Relaxed structures: P4/mmm TaRu(101) on Pnnm PtO2(100)

1 cell of TaRu(101) on 1 of PtO2(100), with [010] along [001]; the film is strained by +3.7% and −0.5% in the plane and −2.0% along its normal. The learned potential PET-MAD placed the film on the substrate, for up to three pairs of terminations. DFT then relaxed up to 6 Å on each side of the interface, with the rest of the substrate held and the rest of the film rigid, and the same atoms of each slab alone.

The interface (20 O, 10 Pt, 6 Ru and 6 Ta atoms), relaxed in r2SCAN+rVV10:
42
Lattice="3.1543 0 0 0 4.5249 0 0 0 48" pbc="T T F"
O 0 1.444 6.631
Pt 1.574 2.271 7.477
O 3.153 3.373 8.095
O 1.578 1.1 9.07
Pt 0.001 4.524 9.711
O 1.579 3.445 10.363
O 0.002 1.188 11.325
Pt 1.577 2.262 11.97
O 0 3.347 12.599
O 1.577 1.085 13.591
Pt 0 0 14.22
O 1.577 3.44 14.85
O 0 1.178 15.842
Pt 1.577 2.262 16.471
O 0 3.347 17.1
O 1.577 1.085 18.093
Pt 0 0 18.722
O 1.577 3.44 19.351
O 0 1.178 20.343
Pt 1.577 2.262 20.973
O 0 3.347 21.602
O 1.577 1.085 22.594
Pt 0 0.005 23.217
O 1.577 3.433 23.809
O 3.154 1.188 24.838
Pt 1.577 2.296 25.435
O 3.154 3.376 26.026
O 1.576 1.239 27.165
Pt 3.153 0.145 27.77
O 1.576 3.488 28.255
Ta 1.575 3.786 30.114
Ru 3.152 1.591 30.477
Ta 1.575 1.487 32.434
Ru 3.151 3.74 32.542
Ru 3.152 1.47 34.678
Ta 1.574 3.731 34.715
Ta 1.575 1.413 36.918
Ru 3.152 3.675 36.918
Ru 3.148 1.365 39.134
Ta 1.574 3.632 39.171
Ru 0.001 3.62 41.18
Ta 1.579 1.369 41.367

The slab of Pnnm PtO2(100) alone (20 O and 10 Pt atoms), relaxed in r2SCAN+rVV10:
30
Lattice="3.1543 0 0 0 4.5249 0 0 0 35.84" pbc="T T F"
O 0 1.444 6.951
Pt 1.574 2.271 7.797
O 3.153 3.373 8.414
O 1.578 1.1 9.39
Pt 0.001 4.524 10.031
O 1.579 3.445 10.682
O 0.002 1.188 11.644
Pt 1.577 2.262 12.29
O 0 3.347 12.919
O 1.577 1.085 13.911
Pt 0 0 14.54
O 1.577 3.44 15.169
O 0 1.178 16.162
Pt 1.577 2.262 16.791
O 0 3.347 17.42
O 1.577 1.085 18.412
Pt 0 0 19.042
O 1.577 3.44 19.671
O 0 1.178 20.663
Pt 1.577 2.262 21.292
O 0 3.347 21.922
O 1.577 1.085 22.914
Pt 0 0.002 23.531
O 1.577 3.451 24.156
O 0.001 1.19 25.139
Pt 1.578 2.261 25.774
O 0.002 3.344 26.404
O 1.577 1.1 27.382
Pt 3.153 0.01 28.011
O 1.576 3.776 28.915

The strained slab of P4/mmm TaRu(101) alone (6 Ru and 6 Ta atoms), relaxed in r2SCAN+rVV10:
12
Lattice="3.1543 0 0 0 4.5249 0 0 0 25.6" pbc="T T F"
Ta 1.577 4.245 7.159
Ru 3.154 1.977 7.393
Ta 1.577 1.983 9.396
Ru 0 4.252 9.388
Ru 3.153 1.972 11.522
Ta 1.577 4.188 11.728
Ta 1.577 1.458 13.897
Ru 3.154 3.72 13.897
Ru 3.15 1.411 16.113
Ta 1.575 3.677 16.15
Ru 0.003 3.666 18.159
Ta 1.581 1.414 18.346
